Relaxed structures from a DFT study of a free-standing (111) film of 5 cation layers cut from polar orthorhombic (Pca21) Hf0.5Zr0.5O2; polar axis c, Hf and Zr in alternate planes, with 1 × (O replaced by N on the positive face and H⁺ added on the negative face) per 45 Å² cell

They can include metastable forms, forms that only their symmetry keeps from distorting, and reference structures, such as a clean host or a free molecule. Many lattices were held, and may come from another functional. Learned potentials proposed many of the starting structures, and made any amorphous part.

A film (1 H, 10 Hf, 1 N, 39 O and 10 Zr atoms), relaxed in r2SCAN+rVV10:
61
Lattice="7.1419 0 0 3.5415 6.3552 0 0 0 28.8" pbc="T T F"
O 0.975 0.078 7.003
O 8.709 5.749 7.036
O 3.669 2.479 7.146
O 6.864 2.592 7.603
Zr 3.459 4.879 7.821
Hf 5.213 1.329 7.933
Zr 1.864 1.653 7.917
Hf 7.322 4.57 8.18
O 3.42 0.27 8.628
N 9.056 3.681 8.76
O 5.188 4.479 8.847
O 6.443 0.082 9.178
O 4.695 2.041 9.852
O 1.6 1.368 9.978
O 7.247 4.636 10.306
Zr 3.507 0.459 10.745
Zr 5.355 3.707 10.819
Hf 8.849 3.338 10.87
Hf 7.196 0.253 11.05
O 3.38 4.514 11.073
O 6.988 2.308 11.528
O 5.466 5.778 11.714
O 5.204 0.209 11.831
O 2.913 2.049 12.064
O 8.218 4.085 12.845
O 5.181 3.447 12.941
O 7.277 0.298 13.267
Zr 7.061 2.487 13.672
Zr 8.935 5.726 13.782
Hf 5.254 5.37 13.853
O 3.387 0.17 13.987
Hf 3.616 2.27 13.968
O 3.397 4.317 14.49
O 5.465 1.458 14.655
O 1.625 2.203 14.755
O 6.465 4.079 15.032
O 4.657 6.066 15.796
O 8.758 5.49 15.905
O 3.682 2.319 16.204
Zr 3.469 4.498 16.61
Zr 1.818 1.369 16.724
Hf 5.25 1.064 16.847
O 6.95 2.183 16.93
Hf 7.176 4.313 16.904
O 6.948 6.328 17.45
O 9.013 3.475 17.579
O 5.195 4.171 17.688
O 10.054 6.091 17.996
O 1.624 1.179 18.822
O 4.616 1.759 18.762
O 7.26 4.375 19.165
Zr 5.342 3.494 19.623
Zr 3.492 0.127 19.668
Hf 8.746 3.01 19.655
Hf 7.05 0.008 19.888
O 3.305 4.114 19.936
O 6.906 2.146 20.371
O 5.297 5.502 20.435
O 8.736 6.195 20.651
O 2.718 1.713 21.012
H 3.185 2.007 21.797

A film (1 H, 10 Hf, 1 N, 39 O and 10 Zr atoms), relaxed in r2SCAN+rVV10:
61
Lattice="7.1419 0 0 3.5415 6.3552 0 0 0 28.9" pbc="T T F"
O 4.632 6.312 7.025
O 8.741 5.71 7.141
O 3.579 2.577 7.293
N 6.923 2.588 7.68
Zr 3.489 4.889 7.836
Zr 1.725 1.653 7.948
Hf 5.206 1.381 8.019
Hf 7.292 4.571 8.26
O 3.397 0.268 8.705
O 9.074 3.743 8.917
O 5.159 4.525 8.978
O 6.474 0.084 9.222
O 4.683 2.043 9.94
O 1.591 1.427 10.043
O 7.257 4.615 10.382
Zr 3.484 0.458 10.787
Zr 5.358 3.705 10.895
Hf 8.843 3.341 11.009
Hf 7.181 0.252 11.104
O 3.364 4.509 11.159
O 6.977 2.297 11.627
O 5.452 5.784 11.777
O 5.19 0.19 11.888
O 2.896 2.041 12.152
O 8.21 4.07 12.93
O 5.167 3.447 13.02
O 7.26 0.291 13.344
Zr 7.039 2.473 13.762
Hf 5.238 5.37 13.925
Zr 8.924 5.729 13.852
Hf 3.601 2.266 14.049
O 3.375 0.162 14.062
O 3.38 4.313 14.567
O 5.447 1.449 14.733
O 1.61 2.196 14.835
O 6.447 4.074 15.111
O 4.643 6.061 15.872
O 8.742 5.486 15.98
O 3.668 2.313 16.283
Zr 3.454 4.494 16.686
Zr 1.802 1.363 16.803
Hf 5.233 1.056 16.928
O 6.934 2.177 17.005
Hf 7.161 4.308 16.98
O 6.932 6.323 17.529
O 8.997 3.47 17.657
O 5.179 4.166 17.766
O 10.039 6.086 18.074
O 4.601 1.753 18.842
O 1.608 1.174 18.901
O 7.244 4.371 19.243
Zr 3.477 0.123 19.747
Hf 8.73 3.006 19.733
Zr 5.326 3.491 19.7
Hf 7.034 0.004 19.966
O 3.289 4.109 20.015
O 6.89 2.142 20.45
O 5.28 5.498 20.513
O 8.72 6.189 20.73
O 2.702 1.708 21.091
H 3.169 2.003 21.875

A film (1 H, 10 Hf, 1 N, 39 O and 10 Zr atoms), relaxed in r2SCAN+rVV10:
61
Lattice="7.1419 0 0 3.5415 6.3552 0 0 0 29" pbc="T T F"
O 8.785 5.147 7.021
O 4.682 6.319 7.159
O 3.548 2.572 7.286
O 7.115 2.53 7.716
Zr 3.42 4.944 7.912
Zr 1.865 1.582 8.034
Hf 5.179 1.99 8.346
Hf 7.376 4.561 8.345
O 3.572 0.311 8.727
N 5.287 4.066 8.849
O 9.108 3.653 9.082
O 6.391 0.179 9.255
O 1.608 1.342 10.114
O 4.545 2.081 10.266
O 7.309 4.68 10.479
Zr 3.495 0.425 10.894
Zr 5.385 3.803 10.989
Hf 8.863 3.304 11.123
Hf 7.134 0.269 11.169
O 3.354 4.549 11.22
O 6.968 2.325 11.665
O 5.434 5.779 11.867
O 5.183 0.21 12.017
O 2.807 2.013 12.305
O 8.188 4.08 13.027
O 5.146 3.431 13.127
O 7.259 0.303 13.423
Zr 7.029 2.472 13.845
Hf 5.221 5.362 14.033
Zr 8.919 5.73 13.961
O 3.361 0.151 14.174
Hf 3.588 2.258 14.161
O 3.364 4.314 14.665
O 5.445 1.439 14.84
O 1.583 2.207 14.954
O 6.428 4.062 15.213
O 4.622 6.058 15.969
O 8.727 5.476 16.086
O 3.653 2.307 16.383
Zr 3.436 4.487 16.79
Zr 1.783 1.358 16.908
Hf 5.219 1.049 17.031
O 6.915 2.172 17.123
Hf 7.145 4.299 17.08
O 6.915 6.316 17.629
O 8.984 3.462 17.761
O 5.162 4.163 17.868
O 10.025 6.078 18.177
O 4.583 1.747 18.944
O 1.593 1.168 19.005
O 7.229 4.364 19.344
Zr 3.46 0.115 19.848
Hf 8.714 3 19.838
Zr 5.312 3.484 19.802
O 3.274 4.103 20.118
Hf 10.561 6.352 20.07
O 6.874 2.136 20.554
O 5.265 5.49 20.615
O 8.704 6.182 20.831
O 2.686 1.701 21.195
H 3.155 1.995 21.979
